Relaxed crystal structures

Bi2SnO6 (P312), relaxed in r2SCAN:
{"group": "P312", "cell": {"a": 5.489, "c": 4.954}, "sites": [["Bi", "1a", 0, 0, 0], ["Sn", "1d", "1/3", "2/3", 0.5], ["Bi", "1f", "2/3", "1/3", 0.5], ["O", "6l", 0.3566, -0.0048, 0.273]]}

PbSnMoO6 (P3), relaxed in r2SCAN:
{"group": "P3", "cell": {"a": 5.359, "c": 5.307}, "sites": [["Pb", "1a", 0, 0, 0], ["Sn", "1b", "1/3", "2/3", 0.5718], ["Mo", "1c", "2/3", "1/3", 0.5072], ["O", "3d", 0.3986, 0.0105, 0.3378], ["O", "3d", -0.025, -0.3885, 0.7497]]}

SnMoO4 (C2), relaxed in r2SCAN:
{"group": "C2", "cell": {"a": 8.243, "b": 5.961, "c": 5.452, "beta": 122.4}, "sites": [["Sn", "2a", 0, 0, 0], ["Mo", "2b", 0, 0.4191, 0.5], ["O", "4c", 0.0865, 0.2512, 0.8181], ["O", "4c", 0.1963, 0.5864, 0.5734]]}

SnMoO4(TeO3) (P1), relaxed in r2SCAN:
{"group": "P1", "cell": {"a": 5.323, "b": 5.312, "c": 7.415, "alpha": 100.02, "beta": 82.59, "gamma": 120.07}, "sites": [["Sn", "1a", 0, 0, 0], ["Mo", "1a", 0.3111, 0.7204, 0.2574], ["Te", "1a", 0.6919, 0.2799, 0.7323], ["O", "1a", 0.2938, 0.7695, 0.4927], ["O", "1a", 0.0334, 0.3597, 0.1794], ["O", "1a", 0.6604, 0.7659, 0.1807], ["O", "1a", 0.2625, 0.9922, 0.1804], ["O", "1a", 0.9606, 0.618, 0.8701], ["O", "1a", 0.3497, 0.2588, 0.847], ["O", "1a", 0.7164, 0.0042, 0.8443]]}

AuSnO3 (Cmmm), relaxed in r2SCAN:
{"group": "Cmmm", "cell": {"a": 7.585, "b": 10.862, "c": 3.194}, "sites": [["Sn", "4e", 0.25, 0.25, 0], ["Au", "2d", 0, 0, 0.5], ["Au", "2b", 0.5, 0, 0], ["O", "4i", 0, 0.3152, 0], ["O", "8q", 0.1873, 0.1331, 0.5]]}

TlBiSnO6 (P312), relaxed in r2SCAN:
{"group": "P312", "cell": {"a": 5.467, "c": 4.689}, "sites": [["Tl", "1a", 0, 0, 0], ["Sn", "1d", "1/3", "2/3", 0.5], ["Bi", "1f", "2/3", "1/3", 0.5], ["O", "6l", 0.3511, -0.0049, 0.2637]]}

Bi2SnO6 (Pna21), relaxed in r2SCAN:
{"group": "Pna2_1", "cell": {"a": 11.491, "b": 5.513, "c": 7.856}, "sites": [["Bi", "4a", 0.0441, 0.5688, 0.265], ["Sn", "4a", 0.1395, 0.0532, 1.0126], ["Bi", "4a", 0.1435, 0.055, 0.5199], ["O", "4a", 0.9766, 0.2376, 0.0473], ["O", "4a", 0.9763, 0.2368, 0.4855], ["O", "4a", 0.203, 0.3863, 0.0818], ["O", "4a", 0.2091, 0.3911, 0.4493], ["O", "4a", 0.1437, 0.9235, 0.2628], ["O", "4a", 0.8841, 0.8212, 0.269]]}

Bi2SnO6 (P-31c), relaxed in r2SCAN:
{"group": "P-31c", "cell": {"a": 5.49, "c": 9.903}, "sites": [["Bi", "2b", 0, 0, 0], ["Sn", "2c", "1/3", "2/3", 0.25], ["Bi", "2d", "2/3", "1/3", 0.25], ["O", "12i", 0.3565, -0.0049, 0.1365]]}

Bi2SnO6 (P-1), relaxed in r2SCAN:
{"group": "P-1", "cell": {"a": 5.049, "b": 5.671, "c": 8.901, "alpha": 90.31, "beta": 106.33, "gamma": 90.59}, "sites": [["Bi", "2i", 0.0915, 0.3281, 0.1612], ["Bi", "2i", 0.2257, 0.7593, 0.4947], ["Sn", "2i", 0.4291, 0.1658, 0.8401], ["O", "2i", 0.0124, 0.4155, 0.3692], ["O", "2i", 0.153, 0.0849, 0.6336], ["O", "2i", 0.1565, 0.3591, 0.9338], ["O", "2i", 0.2867, 0.8645, 0.9386], ["O", "2i", 0.3237, 0.0437, 0.2547], ["O", "2i", 0.4282, 0.5525, 0.2507]]}
